Relaxed surfaces of Ba4IrO6 (R-3c)

Miller indices refer to the conventional cell with roughly a = 10.3 Å, c = 12.7 Å. A slab's termination, or an adsorbate's site, needn't be the most stable one. Unless it was free, the lattice is the bulk crystal's, which may come from another functional.

A (11-20) slab with H added as an adsorbate (Ba16HIr4O24, net moment 0.3 μB), relaxed in RPBE with the first 26 atoms held:
45
Lattice="7.4261 0 0 0.0696 10.4802 0 0 0 24.8575" pbc="T T F"
Ba 6.204 0.694 6.851
Ba 4.97 4.547 6.851
O 6.963 6.302 6.94
O 4.28 9.419 6.94
Ba 1.908 7.86 7.307
O 4.231 1.87 7.628
O 6.943 3.369 7.628
O 2.181 5.284 7.967
O 1.637 10.437 7.967
Ba 1.874 2.62 8.216
Ba 5.622 7.86 8.536
Ir 3.628 0.001 8.575
Ir 0.119 5.239 8.575
O 5.508 5.283 9.236
O 5.735 10.437 9.237
O 0.525 7.039 9.582
O 3.292 8.681 9.583
Ba 5.587 2.62 10.087
O 3.08 1.124 10.243
O 0.668 4.115 10.243
Ba 2.861 5.892 10.504
Ba 0.957 9.829 10.504
Ba 6.574 5.892 11.853
Ba 4.67 9.829 11.854
O 6.793 1.124 12.115
O 4.381 4.115 12.114
Ba 1.877 2.62 12.247
O 4.138 7.061 12.789
O 6.955 8.664 12.809
O 1.753 5.267 13.126
O 2.045 10.396 13.134
Ir 7.326 0.022 13.8
Ir 3.787 5.227 13.784
Ba 1.816 7.847 13.865
Ba 5.66 2.678 14.083
O 5.889 5.298 14.392
O 5.291 0.024 14.483
O 3.258 3.303 14.722
O 0.534 1.822 14.787
Ba 5.436 7.719 15.025
Ba 2.723 0.786 15.384
Ba 1.294 4.514 15.533
O 3.162 6.326 15.46
O 0.498 9.434 15.657
H 7.382 9.979 16.251

A (11-20) slab with CO added as an adsorbate (Ba16CIr4O25), relaxed in r2SCAN with the first 15 atoms held:
46
Lattice="7.306 0 0 0.0117 10.3044 0 0 0 24.6128" pbc="T T F"
Ba 6.212 5.836 6.848
O 6.79 1.029 6.888
O 4.158 4.128 6.887
Ba 4.751 9.62 6.851
Ba 1.817 2.573 7.205
O 4.169 6.962 7.611
O 6.796 8.494 7.609
O 2.163 0.036 7.858
O 1.486 5.116 7.857
Ba 1.829 7.726 8.17
Ba 5.47 2.576 8.46
Ir 3.573 5.157 8.5
Ir 0.084 10.3 8.499
O 5.361 0.053 9.193
O 5.595 5.096 9.191
O 0.473 1.737 9.481
O 3.158 3.401 9.464
Ba 5.481 7.727 10.011
O 3.013 6.264 10.134
O 0.652 9.207 10.146
Ba 2.8 0.627 10.391
Ba 0.825 4.512 10.37
Ba 6.43 0.636 11.738
Ba 4.474 4.475 11.719
O 6.688 6.287 11.923
O 4.295 9.209 11.987
Ba 1.851 7.7 12.123
O 6.828 3.399 12.581
O 4.096 1.719 12.674
O 1.967 5.075 12.905
O 1.722 0.025 13.023
Ir 7.247 5.165 13.549
Ba 1.817 2.557 13.612
Ir 3.736 10.261 13.677
Ba 5.443 7.633 13.898
O 5.185 5.093 14.2
O 5.685 10.266 14.287
O 0.531 6.937 14.482
O 3.168 8.521 14.552
Ba 5.627 2.663 14.98
O 0.482 4.149 15.149
Ba 0.967 9.407 15.343
Ba 2.583 5.605 15.372
O 2.957 0.784 15.572
O 3.199 2.936 16.051
C 2.683 1.803 16.386

A (11-20) slab with CO added as an adsorbate (Ba16CIr4O25), relaxed in r2SCAN with the first 15 atoms held:
46
Lattice="7.306 0 0 0.0117 10.3044 0 0 0 24.6128" pbc="T T F"
Ba 6.212 5.836 6.848
O 6.79 1.029 6.888
O 4.158 4.128 6.887
Ba 4.751 9.62 6.851
Ba 1.817 2.573 7.205
O 4.169 6.962 7.611
O 6.796 8.494 7.609
O 2.163 0.036 7.858
O 1.486 5.116 7.857
Ba 1.829 7.726 8.17
Ba 5.47 2.576 8.46
Ir 3.573 5.157 8.5
Ir 0.084 10.3 8.499
O 5.361 0.053 9.193
O 5.595 5.096 9.191
O 0.481 1.745 9.472
O 3.16 3.41 9.473
Ba 5.48 7.727 10.017
O 3.006 6.262 10.135
O 0.651 9.193 10.132
Ba 2.815 0.637 10.379
Ba 0.832 4.516 10.381
Ba 6.465 0.64 11.731
Ba 4.487 4.508 11.739
O 6.662 6.257 11.986
O 4.297 9.187 11.978
Ba 1.828 7.736 12.105
O 4.136 1.738 12.625
O 6.815 3.412 12.657
O 1.695 0.059 12.922
O 1.944 5.112 12.927
Ba 1.832 2.585 13.614
Ir 7.229 5.16 13.62
Ir 3.728 10.3 13.609
Ba 5.48 7.73 13.947
O 5.799 0.03 14.245
O 5.155 5.114 14.265
O 0.512 6.958 14.504
O 3.137 8.509 14.51
Ba 5.477 2.547 14.938
O 3.146 1.046 15.211
O 0.536 4.157 15.248
Ba 2.576 5.862 15.277
Ba 1.08 9.658 15.281
C 0.837 2.401 16.812
O 1.501 2.905 17.589
